Relaxed surfaces of AgCu9Be5Si5Te20 (I-4)

Miller indices refer to the conventional cell with roughly a = 13.2 Å, c = 11.5 Å. A slab's termination, or an adsorbate's site, needn't be the most stable one. Unless it was free, the lattice is the bulk crystal's, which may come from another functional.

A (121) slab (2 Ag, 10 Be, 18 Cu, 10 Si and 40 Te atoms), relaxed in r2SCAN+rVV10 with the first 30 atoms held:
80
Lattice="10.9517 0 0 1.9015 17.388 0 0 0 24.2491" pbc="T T F"
Cu 7.027 10.327 10.449
Cu 8.493 3.367 10.477
Cu 2.338 6.818 10.47
Cu 11.822 13.845 10.473
Cu 5.633 17.253 10.516
Te 1.378 0.548 11.2
Te 6.14 4.056 11.194
Te 10.889 7.351 11.154
Te 4.674 10.976 11.173
Te 9.454 14.446 11.194
Cu 1.457 3.041 11.785
Cu 6.187 6.541 11.803
Ag 10.952 9.996 11.788
Cu 4.752 13.467 11.763
Cu 9.507 16.933 11.803
Te 10.059 3.809 12.446
Te 5.268 0.334 12.492
Te 3.837 7.31 12.471
Te 8.461 10.825 12.501
Te 2.416 14.263 12.451
Be 5.317 2.72 13.065
Be 10.068 6.159 13.108
Be 3.923 9.672 13.112
Be 8.629 13.172 13.116
Be 2.459 16.625 13.1
Te 3.065 3.4 13.746
Te 7.818 6.906 13.744
Te 6.356 13.821 13.725
Te 11.144 17.294 13.742
Te 1.719 10.373 13.863
Te 5.348 5.049 7.249
Te 4.008 12.012 7.234
Te 0.599 1.577 7.265
Te 10.108 8.498 7.265
Te 8.702 15.478 7.263
Te 4.593 1.186 8.447
Te 9.314 4.635 8.373
Te 3.135 8.15 8.396
Te 7.913 11.624 8.412
Be 3.851 14.035 8.442
Te 1.73 15.127 8.406
Be 6.714 0.112 8.475
Be 0.505 3.607 8.462
Be 5.255 7.072 8.46
Be 10.028 10.533 8.452
Si 10.836 0.154 9.148
Si 4.658 3.619 9.137
Si 9.367 7.051 9.12
Si 3.222 10.585 9.09
Si 7.971 14.05 9.136
Te 11.828 11.435 9.664
Te 8.466 0.908 9.843
Te 2.291 4.38 9.812
Te 7.019 7.869 9.818
Te 5.606 14.826 9.811
Si 9.232 2.397 14.387
Si 3.052 5.878 14.419
Si 1.662 12.861 14.444
Si 6.368 16.285 14.436
Si 7.796 9.373 14.456
Te 6.876 3.247 14.933
Te 11.622 6.631 14.988
Te 5.423 10.106 15.042
Te 10.216 13.559 14.999
Te 4.002 17.087 14.999
Cu 1.616 2.234 15.398
Cu 6.375 5.753 15.405
Cu 11.16 9.162 15.427
Cu 4.962 12.663 15.434
Cu 9.718 16.082 15.407
Cu 11.294 4.448 16.008
Cu 9.907 11.376 16.02
Cu 5.078 7.924 16.052
Cu 3.712 14.927 16.065
Ag 6.503 1.061 16.305
Te 10.388 2.317 16.663
Te 4.209 5.774 16.692
Te 8.989 9.26 16.705
Te 2.806 12.808 16.73
Te 7.535 16.033 16.688

A (121) slab (2 Ag, 10 Be, 18 Cu, 10 Si and 40 Te atoms), relaxed in r2SCAN+rVV10 with the first 35 atoms held:
80
Lattice="10.9517 0 0 1.9015 17.388 0 0 0 24.8871" pbc="T T F"
Cu 2.109 2.067 10.443
Cu 6.904 5.585 10.468
Cu 11.667 8.993 10.511
Cu 5.476 12.494 10.472
Cu 10.273 15.946 10.465
Te 7.873 16.479 11.149
Te 10.707 2.716 11.168
Te 4.536 6.185 11.189
Te 9.313 9.675 11.195
Te 3.123 13.184 11.189
Ag 6.033 1.735 11.783
Cu 10.786 5.207 11.758
Cu 4.589 8.673 11.798
Cu 9.392 12.169 11.78
Cu 3.17 15.669 11.798
Te 8.449 6.003 12.446
Te 7.042 12.936 12.441
Te 3.543 2.565 12.496
Te 2.251 9.462 12.487
Te 11.772 16.438 12.465
Be 9.956 1.412 13.106
Be 3.711 4.911 13.111
Be 8.493 8.364 13.095
Be 2.3 11.848 13.06
Be 7.051 15.287 13.103
Te 1.438 5.561 13.72
Te 6.225 9.034 13.737
Te 11 12.528 13.741
Te 4.802 16.034 13.739
Te 7.752 2.112 13.858
Si 2.844 1.098 14.439
Si 7.653 4.582 14.411
Si 1.401 8.011 14.405
Si 6.202 11.506 14.37
Si 10.952 14.993 14.406
Te 5.163 0.213 7.257
Te 3.795 7.212 7.292
Te 8.563 10.658 7.275
Te 2.236 14.279 7.276
Te 9.217 0.231 8.381
Be 5.046 2.261 8.42
Te 2.934 3.363 8.376
Te 7.833 6.718 8.395
Te 1.598 10.32 8.447
Te 6.277 13.747 8.363
Be 3.716 9.227 8.511
Be 8.413 12.696 8.475
Be 2.166 16.343 8.461
Be 9.727 5.198 8.862
Si 9.308 2.806 9.045
Si 3.039 5.769 9.149
Si 7.875 9.179 9.124
Si 1.629 12.769 9.132
Si 6.332 16.167 9.124
Te 6.834 3.189 9.645
Te 11.577 6.5 9.688
Te 5.505 10.001 9.847
Te 10.207 13.527 9.796
Te 3.994 17.004 9.83
Te 0.501 1.899 15.035
Te 5.226 5.191 15.025
Te 10.022 8.802 15.04
Te 3.827 12.311 14.969
Te 8.571 15.73 14.996
Cu 4.867 7.654 15.343
Cu 6.264 0.843 15.375
Cu 9.557 11.34 15.393
Cu 3.355 14.852 15.373
Cu 11.421 4.497 15.868
Cu 8.259 13.553 16.027
Cu 2.088 17.087 16.026
Cu 9.969 6.626 16.131
Ag 4.421 10.018 16.273
Te 4.146 1.328 16.582
Cu 3.752 3.81 16.586
Te 8.893 4.534 16.626
Te 2.704 7.917 16.681
Te 7.363 11.409 16.661
Te 12.146 14.936 16.657
Te 2.11 5.222 17.7

A (310) slab (3 Ag, 15 Be, 27 Cu, 15 Si and 60 Te atoms), relaxed in r2SCAN+rVV10 with the first 40 atoms held:
120
Lattice="11.4958 0 0 -5.7479 20.8449 0 0 0 25.0226" pbc="T T F"
Cu 5.736 0.009 11.415
Te 4.255 2.098 11.369
Ag 0 4.169 11.439
Si 5.748 4.169 11.439
Te -1.578 6.384 11.376
Si -0.004 8.368 11.414
Te 4.252 10.417 11.379
Cu 0.012 12.53 11.447
Si 5.752 12.482 11.409
Te -1.468 14.62 11.369
Cu 5.76 16.653 11.43
Te 4.277 18.738 11.388
Te 9.918 1.954 11.501
Te 4.255 6.24 11.508
Cu 5.736 8.329 11.462
Te -1.471 10.445 11.489
Te 4.28 14.563 11.508
Si 0.004 16.701 11.469
Te -1.496 18.766 11.498
Si 5.744 20.815 11.464
Te 7.326 12.445 13.393
Te 7.219 0.05 13.5
Cu 2.909 2.057 13.531
Be 8.601 2.063 13.542
Te 7.241 4.099 13.51
Be 2.895 6.272 13.545
Te 1.468 8.268 13.495
Be -2.853 10.404 13.501
Cu 2.839 10.414 13.495
Te 1.493 12.577 13.536
Cu -2.839 14.619 13.515
Be 2.853 14.613 13.504
Te 1.471 16.626 13.546
Te -4.252 16.735 13.518
Be -2.874 18.76 13.523
Cu 2.874 18.76 13.523
Te -4.252 20.786 13.529
Cu 8.587 6.262 13.551
Te 7.216 8.408 13.551
Te 1.578 4.231 13.654
Te -1.558 18.846 6.711
Te 10.062 1.978 6.82
Te 4.371 6.195 6.791
Te -1.455 10.228 6.812
Te 4.309 14.526 6.828
Te -1.773 14.229 7.223
Te 4.108 1.959 7.307
Te 9.821 6.057 7.285
Te 4.071 10.281 7.279
Te 4.111 18.591 7.316
Cu 5.283 4.122 7.85
Cu -0.464 8.185 7.84
Cu 5.255 12.437 7.814
Ag -0.543 16.581 7.761
Cu 5.274 20.76 7.853
Si -0.715 3.902 8.242
Si 5.03 8.125 8.221
Si -0.745 12.15 8.213
Si -0.722 20.624 8.211
Si 5.055 16.427 8.262
Cu 8.993 2.394 9.126
Cu 3.311 6.602 9.117
Cu -2.522 10.68 9.132
Cu -2.476 19.096 9.119
Te 1.606 4.339 9.152
Cu 3.288 14.913 9.159
Te 7.277 0.124 9.314
Be 8.551 6.43 9.338
Te 1.499 12.625 9.311
Be -2.91 14.705 9.347
Te -4.171 16.793 9.324
Te 1.482 0.166 9.405
Be 2.822 2.251 9.36
Te 7.249 4.328 9.392
Te 1.502 8.479 9.366
Te 7.267 8.485 9.35
Be 2.814 10.576 9.362
Te 7.225 12.64 9.351
Be 2.848 18.919 9.384
Te 1.547 16.84 9.452
Te 10.068 2.049 15.489
Te 4.326 6.21 15.507
Te -1.456 10.39 15.484
Te 4.297 14.598 15.468
Te -1.441 18.706 15.488
Te 4.328 2.123 15.649
Si -0.023 4.187 15.645
Te -1.434 6.313 15.635
Si 5.711 8.351 15.623
Te 4.276 10.441 15.633
Si -0.039 12.52 15.592
Te -1.461 14.637 15.65
Si 5.712 16.708 15.583
Te 4.313 18.838 15.636
Si -0.027 20.836 15.586
Cu 0.212 0.035 15.794
Cu 5.965 4.181 15.779
Cu 0.19 8.377 15.77
Cu 0.191 16.679 15.809
Ag 6.21 12.52 16.013
Be 2.428 1.915 17.101
Cu 8.122 2.176 17.061
Be 8.17 6.12 17.092
Cu 2.391 6.304 17.101
Be 2.386 10.236 17.08
Cu 2.363 14.671 17.061
Be 2.426 18.593 17.088
Cu -3.368 18.811 17.084
Cu 8.171 10.577 17.158
Be -3.297 14.398 17.187
Te 1.383 20.737 17.646
Te 1.369 4.043 17.72
Te 7.144 8.27 17.668
Te 1.363 12.393 17.657
Te -4.396 16.551 17.658
Te 1.431 0.062 18.019
Te 7.17 4.264 18.011
Te 1.387 8.39 18.008
Te 1.416 16.756 18.028
Te 7.472 12.601 18.417

A (122) slab (5 Ag, 25 Be, 45 Cu, 25 Si and 100 Te atoms), relaxed in r2SCAN+rVV10 with the first 40 atoms held:
200
Lattice="17.4916 0 0 -7.5553 27.754 0 0 0 22.9622" pbc="T T F"
Te -1.82 8.531 11.316
Te 13.641 2.896 11.443
Te 0.141 13.997 11.431
Te 4.143 25.1 11.441
Te 3.729 0.179 11.506
Ag 6.365 0.852 11.512
Te 0.117 1.544 11.5
Be 2.455 2.25 11.517
Si 16.096 3.59 11.512
Cu 12.206 4.996 11.477
Te 5.868 5.776 11.496
Cu 8.356 6.391 11.488
Te 2.123 7.108 11.522
Be 4.476 7.791 11.512
Si 0.625 9.173 11.482
Cu 14.192 10.602 11.496
Te 7.847 11.312 11.538
Cu 10.333 11.933 11.527
Te 4.112 12.68 11.524
Be 6.469 13.342 11.477
Si 2.587 14.729 11.512
Te 9.874 16.872 11.501
Cu 12.349 17.521 11.513
Te 6.079 18.25 11.513
Be 8.456 18.86 11.525
Te 2.113 19.541 11.474
Si 4.544 20.287 11.536
Cu 0.698 21.668 11.512
Te -5.676 22.427 11.512
Cu -3.197 23.074 11.519
Be 10.46 24.466 11.528
Si 6.575 25.868 11.517
Cu 2.731 27.217 11.519
Te 9.77 4.256 11.554
Te 11.771 9.814 11.58
Te -3.729 15.385 11.586
Cu -1.288 16.102 11.555
Te -1.756 20.96 11.572
Te 8.109 23.856 11.647
Te 0.33 26.352 11.579
Te 8.054 23.859 6.632
Te 0.043 1.331 6.884
Te 2.034 6.87 6.93
Te 4.09 12.389 6.915
Te 5.992 17.982 6.949
Te 6.055 5.716 7.046
Te 4.058 0.125 7.072
Te 8.09 11.176 7.099
Te 0.336 13.53 7.144
Te 9.968 16.728 7.056
Te 13.699 2.672 7.254
Te -1.789 8.229 7.258
Te -3.973 15.287 7.288
Te 2.093 19.274 7.292
Te -5.6 22.265 7.281
Te 4.13 24.877 7.308
Te 9.731 4.33 7.366
Te 11.717 9.845 7.403
Te -1.912 20.945 7.4
Te 0.133 26.495 7.4
Ag -1.285 15.553 7.762
Cu 12.199 4.525 7.948
Cu 0.573 21.131 7.94
Cu 6.518 25.392 7.924
Cu 16.087 3.104 7.953
Cu 0.599 8.675 7.963
Cu 14.191 10.075 7.966
Cu 2.625 14.168 7.957
Be 12.134 17.083 8.009
Cu 4.478 19.716 7.979
Cu 2.599 26.717 7.971
Be 6.21 0.503 8.088
Be 8.211 6.062 8.059
Be 10.22 11.589 8.108
Si 10.005 23.736 8.114
Be -3.395 22.688 8.161
Si 2.1 1.25 8.279
Si 4.1 6.789 8.317
Si 6.131 12.292 8.318
Si 8.07 17.874 8.317
Cu 5.214 4.682 9.246
Ag 7.806 22.66 9.159
Cu -4.29 26.805 9.247
Cu 17.332 0.329 9.253
Be 13.265 1.63 9.33
Te 6.807 2.429 9.315
Cu 1.857 5.828 9.29
Be 15.289 7.116 9.299
Cu 7.252 10.158 9.306
Cu 3.86 11.387 9.288
Be -0.191 12.713 9.292
Cu 9.236 15.694 9.293
Cu 5.828 16.933 9.297
Be 3.685 23.766 9.341
Te 10.867 0.855 9.427
Si 9.335 2.89 9.409
Te -0.798 5.036 9.436
Te 12.881 6.398 9.448
Te 1.217 10.618 9.43
Te -2.628 11.988 9.424
Si 13.292 13.991 9.441
Te 6.92 14.486 9.431
Te 3.177 16.134 9.426
Be 1.762 18.204 9.368
Te -4.673 18.855 9.427
Cu 11.364 20.964 9.449
Te 5.062 21.692 9.431
Te 1.301 23.012 9.402
Si -0.222 25.047 9.444
Te 7.131 27.302 9.439
Te 2.936 3.387 9.462
Te 8.793 7.881 9.453
Si 11.32 8.425 9.456
Te 4.933 8.95 9.469
Te 10.769 13.425 9.494
Te -0.637 17.512 9.508
Si -2.184 19.526 9.471
Te 8.933 20.003 9.465
Te -2.763 24.552 9.466
Te -6.622 25.689 9.489
Te 6.868 14.765 13.445
Be 9.218 2.912 13.539
Te 2.904 3.603 13.527
Te 12.645 6.498 13.494
Te 8.857 7.774 13.539
Te 4.864 9.187 13.524
Te -2.81 12.026 13.521
Be 13.12 14.02 13.538
Te -0.83 17.766 13.501
Te -4.7 18.96 13.544
Te 8.823 20.29 13.512
Te 10.737 0.897 13.573
Cu 13.204 1.57 13.612
Si 5.344 4.354 13.616
Te -0.873 5.012 13.59
Be 11.133 8.498 13.554
Si 7.33 9.836 13.62
Te 1.113 10.51 13.598
Cu -0.334 12.654 13.581
Te 10.824 13.341 13.579
Si 9.311 15.426 13.579
Te 3.014 16.185 13.607
Be -2.428 19.689 13.554
Si 11.269 21.023 13.61
Te 4.982 21.743 13.627
Te 1.174 23.094 13.56
Te -2.681 24.441 13.574
Be -0.376 25.08 13.566
Te -6.649 25.792 13.56
Si -4.213 26.503 13.621
Cu 17.106 0.285 13.693
Te 6.908 2.331 13.719
Cu 1.615 5.837 13.695
Cu 3.585 11.45 13.723
Cu 5.511 16.959 13.664
Te 7.079 27.176 13.65
Cu 1.579 18.637 13.822
Cu 7.48 22.506 13.756
Cu 3.531 24.142 13.761
Ag 15.21 7.585 13.871
Si -1.454 15.602 14.503
Si 0.649 20.849 14.627
Si 2.648 26.37 14.552
Si 14.202 9.923 14.794
Si 12.116 4.556 14.909
Cu 6.174 0.332 15.007
Be 16.038 3.21 15.04
Cu 10.147 11.449 15.043
Be 2.395 14.343 15.023
Cu 12.039 17.082 14.982
Cu 2.194 1.753 15.092
Cu 8.11 5.946 15.052
Cu 4.108 7.361 15.084
Cu 8.154 18.443 15.077
Be 4.467 19.919 15.118
Cu -3.407 22.584 15.061
Cu 10.163 23.962 15.148
Be 6.513 25.352 15.125
Be 0.514 8.792 15.159
Ag 6.055 12.812 15.178
Te -3.747 15.318 15.481
Te 0.304 26.292 15.529
Te 9.777 4.135 15.609
Te 11.824 9.652 15.576
Te -1.717 20.79 15.574
Te 0.119 14.106 15.702
Te 13.75 2.928 15.786
Te 5.739 5.54 15.763
Te 7.853 10.846 15.828
Te 9.718 16.57 15.75
Te -5.746 22.093 15.81
Te -3.739 27.668 15.76
Te -0.165 1.511 15.918
Te 1.778 7.034 15.939
Te 5.8 18.195 15.873
Te 3.507 12.586 16.007
Te 7.824 23.666 15.996
Te 4.291 25.189 16.032
Te 2.29 19.677 16.105
Te -1.633 8.813 16.285
